Relaxed structures from a DFT study of these cases:
- rutile TiO2 with 2 Sc for Ti and 2 Cl for O in 8 formula units; lowest arrangement found, stress-free
- anatase TiO2 with 2 Sc for Ti and 2 Cl for O in 8 formula units; lowest arrangement found, stress-free
- α-PbO2-type TiO2 with 2 Sc for Ti and 2 Cl for O in 8 formula units; lowest arrangement found, stress-free

They can include metastable forms, forms that only their symmetry keeps from distorting, and reference structures, such as a clean host or a free molecule. Many lattices were held, and may come from another functional. Learned potentials proposed many of the starting structures, and made any amorphous part.

A crystal, started in the rutile structure (ScTi3O7Cl), loosely relaxed in PBEsol with the lattice free:
{"group": "Ima2", "cell": {"a": 6.396, "b": 7.674, "c": 12.108}, "sites": [["Cl", "4b", 0.25, 0.0383, 0.6184], ["O", "4b", 0.25, 0.0598, 0.8662], ["O", "4b", 0.25, 0.0796, 0.132], ["O", "4b", 0.25, 0.1055, 0.3833], ["O", "8c", 0.0529, 0.7094, 0.492], ["O", "8c", 0.0541, 0.7464, 0.7611], ["Sc", "4b", 0.25, 0.6878, 0.6292], ["Ti", "4b", 0.25, 0.2199, 0.9871], ["Ti", "4b", 0.25, 0.2246, 0.2563], ["Ti", "4b", 0.25, 0.6797, 0.3723]]}

A crystal, started in the rutile structure (ScTi3O7Cl), loosely relaxed in PBEsol with the lattice free:
{"group": "Cm", "cell": {"a": 14.31, "b": 6.354, "c": 7.516, "beta": 121.57}, "sites": [["Cl", "2a", 0.0038, 0.5, 0.7959], ["Cl", "2a", 0.2451, 0.5, 0.0359], ["O", "2a", 0.0065, 0, 0.6749], ["O", "2a", 0.2407, 0, 0.9038], ["O", "2a", 0.2531, 0, 0.5687], ["O", "2a", 0.2553, 0.5, 0.4448], ["O", "2a", 0.4902, 0, 0.1633], ["O", "2a", 0.4935, 0.5, 0.3229], ["O", "4b", 0.131, 0.302, 0.5951], ["O", "4b", 0.1316, 0.1994, 0.1683], ["O", "4b", 0.3639, 0.1989, 0.3736], ["O", "4b", 0.3663, 0.3027, 0.8599], ["Sc", "2a", 0.4945, 0, 0.4427], ["Sc", "2a", 0.4957, 0.5, 0.053], ["Ti", "2a", 0.1216, 0, 0.6271], ["Ti", "2a", 0.1248, 0.5, 0.1754], ["Ti", "2a", 0.2503, 0.5, 0.6889], ["Ti", "2a", 0.2512, 0, 0.3273], ["Ti", "2a", 0.3567, 0, 0.8774], ["Ti", "2a", 0.3902, 0.5, 0.408]]}

A crystal, started in the rutile structure (ScTi3O7Cl), loosely relaxed in PBEsol with the lattice free:
{"group": "Cm", "cell": {"a": 14.209, "b": 6.417, "c": 7.655, "beta": 122.15}, "sites": [["Cl", "2a", 0.2507, 0, 0.9646], ["Cl", "2a", 0.4964, 0, 0.2125], ["O", "2a", 0.0057, 0, 0.6956], ["O", "2a", 0.0184, 0.5, 0.8217], ["O", "2a", 0.2311, 0, 0.5465], ["O", "2a", 0.2432, 0.5, 0.4295], ["O", "2a", 0.2603, 0.5, 0.1141], ["O", "2a", 0.4922, 0.5, 0.3418], ["O", "4b", 0.1102, 0.1995, 0.1054], ["O", "4b", 0.1286, 0.3078, 0.63], ["O", "4b", 0.3703, 0.315, 0.8297], ["O", "4b", 0.385, 0.1966, 0.4304], ["Sc", "2a", 0.2434, 0, 0.2958], ["Sc", "2a", 0.3749, 0, 0.8261], ["Ti", "2a", 0.0051, 0.5, 0.5685], ["Ti", "2a", 0.1149, 0, 0.5929], ["Ti", "2a", 0.1357, 0.5, 0.1167], ["Ti", "2a", 0.2471, 0.5, 0.6713], ["Ti", "2a", 0.3775, 0.5, 0.3871], ["Ti", "2a", 0.4983, 0.5, 0.9231]]}

A crystal, started in the rutile structure (ScTi3O7Cl), relaxed in PBEsol with the lattice free:
{"group": "Imma", "cell": {"a": 6.395, "b": 12.306, "c": 7.154}, "sites": [["Cl", "4e", 0, 0.25, 0.7171], ["O", "4e", 0, 0.25, 0.3195], ["O", "8h", 0, 0.0097, 0.6783], ["O", "16j", 0.1997, 0.1315, 0.0308], ["Sc", "4a", 0, 0, 0], ["Ti", "4e", 0, 0.25, 0.0632], ["Ti", "8h", 0, 0.113, 0.4686]]}

A crystal, started in the rutile structure (ScTi3O7Cl), relaxed in r2SCAN+rVV10 with the lattice free:
{"group": "Imma", "cell": {"a": 6.393, "b": 12.347, "c": 7.159}, "sites": [["Cl", "4e", 0, 0.25, 0.7171], ["O", "4e", 0, 0.25, 0.3184], ["O", "8h", 0, 0.0094, 0.6783], ["O", "16j", 0.1999, 0.1314, 0.0315], ["Sc", "4a", 0, 0, 0], ["Ti", "4e", 0, 0.25, 0.063], ["Ti", "8h", 0, 0.113, 0.4681]]}

A crystal, started in the rutile structure (ScTi3O7Cl), relaxed in LDA with the lattice free:
{"group": "Imma", "cell": {"a": 6.342, "b": 12.231, "c": 7.051}, "sites": [["Cl", "4e", 0, 0.25, 0.7175], ["O", "4e", 0, 0.25, 0.3211], ["O", "8h", 0, 0.0102, 0.6801], ["O", "16j", 0.1998, 0.1316, 0.0311], ["Sc", "4a", 0, 0, 0], ["Ti", "4e", 0, 0.25, 0.0628], ["Ti", "8h", 0, 0.1129, 0.4687]]}

A crystal, started in the columbite structure (ScTi3O7Cl), loosely relaxed in PBEsol with the lattice free:
{"group": "P-1", "cell": {"a": 4.98, "b": 6.782, "c": 8.638, "alpha": 81.88, "beta": 87.72, "gamma": 89.94}, "sites": [["Cl", "2i", 0.1049, 0.4668, 0.6913], ["O", "2i", 0.0128, 0.9602, 0.1952], ["O", "2i", 0.0881, 0.6812, 0.9608], ["O", "2i", 0.1128, 0.1553, 0.4722], ["O", "2i", 0.3849, 0.6856, 0.4285], ["O", "2i", 0.4199, 0.1612, 0.9489], ["O", "2i", 0.4273, 0.4438, 0.141], ["O", "2i", 0.4903, 0.9113, 0.701], ["Sc", "2i", 0.3731, 0.3745, 0.3839], ["Ti", "2i", 0.1797, 0.9138, 0.3801], ["Ti", "2i", 0.2559, 0.4047, 0.9646], ["Ti", "2i", 0.2982, 0.9205, 0.8798]]}

A crystal, started in the columbite structure (ScTi3O7Cl), loosely relaxed in PBEsol with the lattice free:
{"group": "P-1", "cell": {"a": 5.107, "b": 6.875, "c": 8.112, "alpha": 97.43, "beta": 90.71, "gamma": 94.39}, "sites": [["Cl", "2i", 0.0182, 0.7138, 0.5751], ["O", "2i", 0.0456, 0.2028, 0.0548], ["O", "2i", 0.0987, 0.4362, 0.8133], ["O", "2i", 0.1116, 0.9117, 0.2763], ["O", "2i", 0.3831, 0.9496, 0.8259], ["O", "2i", 0.4434, 0.68, 0.0779], ["O", "2i", 0.4558, 0.1577, 0.587], ["O", "2i", 0.4623, 0.3642, 0.2898], ["Sc", "2i", 0.264, 0.6215, 0.3011], ["Ti", "2i", 0.1898, 0.182, 0.8602], ["Ti", "2i", 0.2797, 0.6858, 0.8765], ["Ti", "2i", 0.38, 0.0955, 0.3554]]}

A crystal, started in the columbite structure (ScTi3O7Cl), relaxed in PBEsol with the lattice free:
{"group": "P-1", "cell": {"a": 4.966, "b": 6.888, "c": 8.412, "alpha": 79.51, "beta": 89.74, "gamma": 88.35}, "sites": [["Cl", "2i", 0.0952, 0.2862, 0.0548], ["O", "2i", 0.0499, 0.7882, 0.5442], ["O", "2i", 0.0773, 0.569, 0.3024], ["O", "2i", 0.101, 0.0795, 0.7729], ["O", "2i", 0.3851, 0.0724, 0.3341], ["O", "2i", 0.4278, 0.588, 0.7851], ["O", "2i", 0.4367, 0.3201, 0.575], ["O", "2i", 0.4397, 0.8388, 0.1205], ["Sc", "2i", 0.3774, 0.8712, 0.8699], ["Ti", "2i", 0.1982, 0.8338, 0.3439], ["Ti", "2i", 0.2687, 0.3204, 0.378], ["Ti", "2i", 0.2797, 0.3491, 0.7772]]}

A crystal, started in the columbite structure (ScTi3O7Cl), loosely relaxed in r2SCAN+rVV10 with the lattice free:
{"group": "P-1", "cell": {"a": 4.982, "b": 6.923, "c": 8.333, "alpha": 100.35, "beta": 90.18, "gamma": 91.32}, "sites": [["Cl", "2i", 0.407, 0.287, 0.443], ["O", "2i", 0.0593, 0.8374, 0.3796], ["O", "2i", 0.0652, 0.3201, 0.9271], ["O", "2i", 0.0697, 0.5865, 0.7146], ["O", "2i", 0.1125, 0.0716, 0.1642], ["O", "2i", 0.4019, 0.0821, 0.7282], ["O", "2i", 0.4238, 0.5694, 0.1943], ["O", "2i", 0.4443, 0.7907, 0.9505], ["Sc", "2i", 0.1278, 0.8722, 0.6327], ["Ti", "2i", 0.2192, 0.3494, 0.7237], ["Ti", "2i", 0.2372, 0.3198, 0.125], ["Ti", "2i", 0.2988, 0.8337, 0.1531]]}

A crystal, started in the columbite structure (ScTi3O7Cl), loosely relaxed in LDA with the lattice free:
{"group": "P-1", "cell": {"a": 4.928, "b": 6.854, "c": 8.223, "alpha": 100.18, "beta": 90.15, "gamma": 91.05}, "sites": [["Cl", "2i", 0.4066, 0.2876, 0.4405], ["O", "2i", 0.0604, 0.8388, 0.3802], ["O", "2i", 0.0626, 0.3206, 0.9267], ["O", "2i", 0.0709, 0.5876, 0.7128], ["O", "2i", 0.1109, 0.0713, 0.1634], ["O", "2i", 0.4022, 0.0825, 0.727], ["O", "2i", 0.424, 0.57, 0.1964], ["O", "2i", 0.4462, 0.7901, 0.9488], ["Sc", "2i", 0.1285, 0.8728, 0.6329], ["Ti", "2i", 0.2199, 0.346, 0.7217], ["Ti", "2i", 0.2324, 0.3228, 0.1281], ["Ti", "2i", 0.2971, 0.8325, 0.1511]]}
